Relaxed structures: amorphous Fe60B20Ti10W10

A learned potential made each cell by melting and quenching, and DFT then relaxed it at 0 K.

A cell of the glass, with its volume free (20 B, 60 Fe, 10 Ti and 10 W atoms), relaxed in r2SCAN:
100
Lattice="10.4769 0 0 0 10.4769 0 0 0 10.4769" pbc="T T T"
Fe 0.05 8.861 0.104
Fe 9.62 0.623 0.184
Fe 5.624 2 0.253
Fe 6.218 8.353 0.345
Fe 8.374 4.85 0.379
Fe 2.127 6.976 0.647
Fe 0.988 4.608 0.908
Ti 5.538 4.757 1.039
B 7.133 3.022 1.33
Fe 8.294 9.224 1.371
Fe 4.834 10.354 1.444
W 3.172 2.594 1.508
Fe 7.179 0.777 1.574
Ti 2.088 9.85 1.628
W 0.426 2.291 1.85
Fe 7.185 6.785 1.923
W 4.264 7.771 1.927
Ti 10.11 7.205 2.009
Fe 3.399 5.274 2.304
Fe 9.981 10.388 2.51
Fe 7.536 4.513 2.631
Fe 9.939 4.573 2.683
B 1.366 5.764 2.703
W 5.549 2.743 2.773
Fe 6.287 8.943 2.82
B 3.901 1.084 2.929
Fe 2.192 7.561 3.155
Ti 8.269 2.115 3.283
Fe 1.838 1.172 3.495
Fe 1.844 3.893 3.517
B 7.858 10.267 3.484
Fe 8.681 8.362 3.728
Fe 5.839 0.528 3.813
Fe 5.389 5.559 3.884
Fe 3.604 9.815 3.872
B 6.705 7.363 4.023
Fe 8.302 6.088 4.135
W 0.614 8.952 4.224
B 8.696 4.122 4.335
Fe 4.664 7.788 4.438
Fe 10.445 3.229 4.575
Fe 0.225 6.035 4.612
Fe 10.232 0.93 4.704
Ti 3.916 2.769 4.766
B 7.743 0.655 5.049
B 6.416 1.999 5.015
Fe 6.752 4.009 5.019
Ti 2.803 6.047 4.965
B 2.645 8.451 5.031
B 1.666 2.177 5.279
W 6.809 9.149 5.488
Fe 1.964 0.082 5.799
Fe 8.412 2.468 5.79
Fe 4.927 0.561 6.016
Fe 6.724 6.422 5.958
Fe 1.644 4.196 6.105
Fe 9.096 7.299 6.11
Fe 9.419 9.656 6.061
B 4.661 6.496 6.163
Fe 9.168 4.734 6.308
Fe 1.233 8.24 6.614
Fe 4.629 4.484 6.679
Ti 4.076 8.637 6.774
Fe 3.128 2.171 6.98
Fe 5.961 2.602 6.985
W 0.287 2.176 7.056
B 6.915 4.602 7.076
Fe 0.51 6.045 7.432
B 5.974 9.851 7.405
Ti 7.992 0.628 7.658
W 3.105 6.356 7.843
Fe 8.248 3.177 8.049
Fe 2.692 0.135 8.061
Fe 5.679 6.247 8.052
Ti 7.172 8.163 8.133
Fe 2.204 4.036 8.324
Fe 9.725 7.979 8.276
W 0.166 10.288 8.257
Fe 5.02 0.771 8.399
Fe 8.284 5.785 8.358
B 4.332 4.811 8.827
B 6.556 2.055 8.919
Fe 10.317 4.11 8.897
B 9.723 1.868 8.958
Fe 1.681 8.047 9.021
Fe 6.313 4.2 9.1
Fe 4.096 2.821 9.22
B 1.531 5.693 9.379
B 8.748 9.471 9.522
Ti 4.01 8.856 9.69
W 1.355 2.027 9.838
Fe 6.826 10.363 9.757
B 6.76 6.286 9.943
B 1.693 10.15 9.865
Fe 10.297 6.344 10.008
Fe 8.155 2.389 10.232
Fe 4.697 6.562 10.227
Fe 3.448 0.752 10.298
Fe 8.39 7.456 10.315
Fe 3.092 4.709 10.412

A cell of the glass, with its volume free (20 B, 60 Fe, 10 Ti and 10 W atoms), relaxed in r2SCAN:
100
Lattice="10.4326 0 0 0 10.4326 0 0 0 10.4326" pbc="T T T"
Fe 5.592 0.801 0.249
Fe 0.409 3.553 0.271
Fe 0.341 0.54 0.42
Fe 8.466 5.035 0.524
Fe 8.605 2.518 0.675
W 4.63 4.844 0.843
Fe 8.317 0.124 0.888
B 1.057 8.794 0.965
W 2.834 2.24 1.078
Fe 7.81 7.808 1.141
B 5.056 2.659 1.295
W 10.33 6.622 1.314
B 6.497 9.594 1.283
W 3.015 7.83 1.417
B 6.68 5.664 1.5
B 0.109 2.11 1.799
W 2.1 5.265 1.801
Fe 4.459 9.926 1.96
Fe 9.798 9.061 2.107
Fe 6.853 3.674 2.162
B 10.096 0.574 2.443
Fe 6.448 1.204 2.389
B 1.335 3.246 2.386
Ti 5.622 7.576 2.42
W 1.868 10.42 2.436
Fe 9.889 4.105 2.462
Fe 8.251 6.053 2.789
Fe 8.593 1.879 2.881
Fe 4.246 3.855 3.136
Fe 7.661 9.565 3.141
Fe 4.277 1.42 3.248
B 2.39 2.204 3.38
Ti 1.167 7.936 3.449
Fe 3.703 6.271 3.614
Fe 6.162 5.398 3.801
Fe 0.334 2.055 3.934
B 9.029 8.018 3.92
Fe 10.324 5.888 4.036
B 7.278 7.569 3.952
Fe 3.604 8.694 3.991
Fe 2.032 4.108 4.204
W 8.315 3.859 4.377
Fe 5.656 10.241 4.389
W 10.069 10.103 4.533
Fe 6.028 2.671 4.784
B 3.514 2.754 4.755
Ti 2.389 0.504 5.03
Fe 8.094 1.114 4.958
Fe 1.863 6.176 5.301
Fe 8.281 6.405 5.298
Fe 0.117 3.832 5.492
Fe 5.789 7.174 5.535
Fe 7.544 8.992 5.565
B 3.668 7.191 5.715
Fe 10.114 7.941 5.71
Ti 4.333 4.874 5.771
Fe 2.076 8.545 5.922
Fe 4.357 1.564 6.172
Fe 4.445 9.305 6.247
Fe 6.762 4.703 6.279
B 8.806 4.693 6.435
Fe 6.555 0.693 6.513
B 0.674 9.923 6.544
Fe 0.333 1.567 6.694
Fe 10.407 5.85 6.801
Ti 2.428 3.186 6.871
Ti 8.326 2.564 7.039
B 4.362 6.743 7.315
Fe 9.093 10.138 7.314
Fe 2.625 0.476 7.478
Fe 5.757 2.866 7.479
B 6.078 6.164 7.525
Fe 2.38 6.031 7.604
Ti 8.137 7.47 7.631
B 7.064 9.588 7.629
Ti 0.578 7.933 7.861
Fe 0.171 3.808 8
Fe 5.675 8.147 7.994
Fe 7.99 5.097 8.32
Fe 3.205 8.523 8.285
Ti 5 0.16 8.448
Fe 4.77 4.805 8.414
Fe 0.803 10.149 8.702
Fe 7.408 1.062 8.903
Fe 9.738 1.79 9.029
Fe 1.71 2.047 9.104
Fe 10.29 5.768 9.276
Fe 4.14 2.518 9.366
B 9.056 3.734 9.434
B 9.175 10.348 9.435
W 2.438 4.552 9.615
Fe 7.36 9.138 9.627
Fe 3.897 6.729 9.662
W 6.42 6.469 9.846
Ti 6.576 3.389 9.91
B 8.627 6.839 9.867
Fe 1.598 7.365 9.903
Fe 9.792 8.536 10.03
Fe 2.861 10.337 10.191
Fe 5.06 8.733 10.349

A cell of the glass, with its volume free (20 B, 60 Fe, 10 Ti and 10 W atoms), relaxed in r2SCAN:
100
Lattice="10.4383 0 0 0 10.4383 0 0 0 10.4383" pbc="T T T"
Fe 5.275 7.066 0.108
Fe 8.281 4.499 0.283
Fe 0.069 8.486 0.459
Fe 2.562 0.199 0.563
Fe 4.256 2.373 0.599
Fe 5.085 4.642 0.612
W 2.67 4.738 0.585
Fe 0.091 5.912 0.604
Fe 0.099 3.529 0.67
B 4.631 0.168 0.757
Fe 6.389 1.274 0.979
B 6.71 5.785 1.067
Fe 4.099 8.722 1.348
Fe 2.001 2.364 1.504
B 6.194 3.21 1.575
Fe 0.158 0.006 1.691
B 1.854 6.422 1.874
Fe 8.404 8.738 2.042
Fe 4.047 6.394 2.134
Fe 8.389 0.641 2.225
Fe 8.332 3.09 2.216
Fe 6.335 7.438 2.279
Ti 8.559 5.786 2.595
Fe 0.075 7.361 2.585
W 6.025 9.901 2.57
B 1.736 0.777 2.696
Ti 2.096 8.843 2.661
Ti 4.07 3.426 2.849
Ti 0.914 4.477 2.874
Fe 6.285 4.763 2.975
Fe 3.797 0.714 3.053
Fe 10.379 1.949 3.137
Fe 6.392 2.004 3.316
B 2.056 2.34 3.614
Fe 2.341 6.366 3.844
B 8.358 1.772 3.903
Fe 4.204 8.17 3.905
B 4.345 5.535 4.029
Ti 9.979 9.435 4.136
Fe 8.175 7.772 4.197
B 6.224 8.63 4.411
Fe 8.962 3.711 4.48
Fe 5.933 6.605 4.616
Fe 7.583 10.266 4.604
Fe 1.506 0.487 4.727
B 5.006 2.066 4.701
Fe 2.904 4.221 4.694
Fe 10.325 6.218 4.67
B 3.195 9.705 4.845
Fe 5.172 10.432 5.108
W 0.769 3.24 5.304
Fe 1.738 8.239 5.301
Fe 9.531 1.191 5.44
Fe 5.253 4.061 5.407
Fe 3.149 2.029 5.507
Ti 7.846 5.512 5.591
B 1.596 5.536 5.721
Ti 7.188 2.302 5.861
Fe 3.642 6.183 5.925
Fe 7.039 8.194 6.322
B 8.634 9.806 6.344
Fe 9.566 7.675 6.373
Fe 4.503 8.352 6.49
Fe 0.285 9.729 6.604
Fe 5.047 1.756 6.769
B 9.448 2.91 6.761
Fe 2.979 10.247 6.862
W 10.188 5.113 7.031
Fe 5.849 6.013 7.01
Fe 2.476 4.115 7.238
W 1.085 1.602 7.325
Fe 1.789 7.105 7.36
Fe 6.272 10.14 7.594
B 3.278 1.894 7.724
Fe 8.055 6.47 7.94
W 8.844 1.051 7.98
B 6.656 1.888 8.064
Fe 7.919 3.869 8.069
Ti 4.793 3.697 8.291
Fe 8.411 8.892 8.3
B 6.159 7.723 8.497
W 3.937 6.361 8.578
Fe 10.266 3.249 8.794
Fe 10.284 7.188 8.807
Ti 0.962 9.517 8.817
B 2.665 0.647 8.854
W 3.946 9.042 9.012
Fe 1.323 5.17 9.057
Fe 4.812 1.067 9.151
B 9.454 5.309 9.236
Fe 6.474 5.497 9.324
B 7.048 0.851 9.438
Fe 2.33 2.773 9.46
Fe 6.509 2.985 9.851
Fe 0.464 1.178 10.052
W 2.253 7.42 10.306
W 6.324 9.332 10.275
Fe 8.646 2.057 10.434
Ti 8.149 7.218 10.394
Fe 8.741 10.137 10.387

A cell of the glass, with its volume free (20 B, 60 Fe, 10 Ti and 10 W atoms), relaxed in r2SCAN:
100
Lattice="10.467 0 0 0 10.467 0 0 0 10.467" pbc="T T T"
B 7.559 7.49 0.032
Fe 6.825 0.717 0.194
Fe 7.574 5.55 0.28
W 8.091 2.964 0.367
Fe 1.513 0.736 0.503
Fe 4.248 0.488 0.553
Fe 5.742 4.055 0.612
Ti 3.172 2.838 0.861
Fe 9.893 4.904 0.887
B 4.591 7.798 0.927
Fe 8.141 9.261 0.89
B 10.082 1.635 1.139
B 0.703 3.039 1.053
Fe 3.679 5.808 1.071
Fe 2.81 9.023 1.197
Fe 9.201 7.148 1.476
Fe 1.278 6.898 1.632
B 8.522 1.089 1.651
Fe 5.505 1.98 1.996
Fe 6.593 7.355 1.956
Fe 5.368 9.561 1.971
Ti 10.265 9.904 2.111
Fe 1.503 4.459 2.167
Fe 7.784 4.854 2.503
Fe 9.509 3.104 2.594
Fe 1.212 1.871 2.658
Ti 5.364 4.799 2.894
B 8.311 8.472 2.914
Fe 7.451 10.352 2.874
W 3.391 0.473 3.104
B 3.236 5.451 3.073
Fe 9.974 5.467 3.2
W 3.98 7.478 3.17
Fe 3.169 3.405 3.398
Fe 2.022 8.847 3.545
B 5.667 0.603 3.605
Fe 7.254 2.445 3.608
Fe 9.321 1.122 3.884
Ti 0.003 7.745 3.932
Fe 1.627 5.759 4.124
Fe 6.175 8.591 4.217
Fe 0.954 0.285 4.391
B 8.777 4.308 4.417
B 2.339 1.868 4.522
W 0.558 3.366 4.631
Ti 7.959 6.678 4.563
Fe 8.832 9.372 4.699
Ti 4.86 2.437 4.837
Fe 6.714 4.419 4.788
B 4.822 0.082 5.006
Ti 3.946 5.296 5.377
B 4.426 7.594 5.373
W 6.986 0.471 5.469
Fe 3.206 9.383 5.511
B 1.089 9.191 5.601
Fe 8.801 2.645 5.651
Fe 10.075 5.69 5.738
Fe 1.949 7.245 5.849
B 1.533 5.028 6.042
Fe 2.655 3.176 6.054
Fe 10.031 8.063 6.417
Fe 1.896 0.959 6.529
Fe 6.165 6.568 6.466
Fe 5.396 9.09 6.482
B 5.857 4.487 6.574
Ti 9.675 0.16 6.689
Fe 8.049 4.704 6.716
Fe 7.67 8.552 6.725
Fe 6.604 2.532 6.765
B 8.772 6.643 7.138
W 4.523 0.839 7.184
Fe 4.444 3.313 7.448
W 0.328 3.496 7.361
W 3.83 7.28 7.536
Fe 2.617 5.052 7.73
B 4.813 5.35 7.673
Ti 1.64 9.05 7.894
Fe 0.761 6.508 8.009
B 5.921 8.189 8.186
Fe 7.024 10.43 8.197
W 8.389 2.305 8.335
Fe 0.584 0.769 8.567
Fe 7.341 6.737 8.561
Fe 2.458 2.675 8.669
Fe 6.532 4.362 8.693
W 9.267 5.012 8.918
Ti 9.199 8.279 8.976
Fe 2.952 0.46 9.095
B 5.155 0.11 9.211
Fe 5.399 2.224 9.452
Fe 4.016 4.571 9.508
Fe 3.935 8.832 9.453
Fe 0.038 2.711 9.729
Fe 5.378 6.58 9.829
Fe 2.485 6.938 9.83
Fe 9.295 0.403 10.044
Fe 1.483 4.718 10.01
B 0.243 6.576 10.16
Fe 6.126 8.911 10.173
Fe 0.757 8.785 10.349
